Relaxed crystal structures

Yb2O3 (Ia-3), relaxed in r2SCAN:
{"group": "Ia-3", "cell": {"a": 10.407}, "sites": [["Yb", "8a", 0, 0, 0], ["Yb", "24d", 0.2825, 0, 0.25], ["O", "48e", 0.098, 0.1402, 0.6307]]}
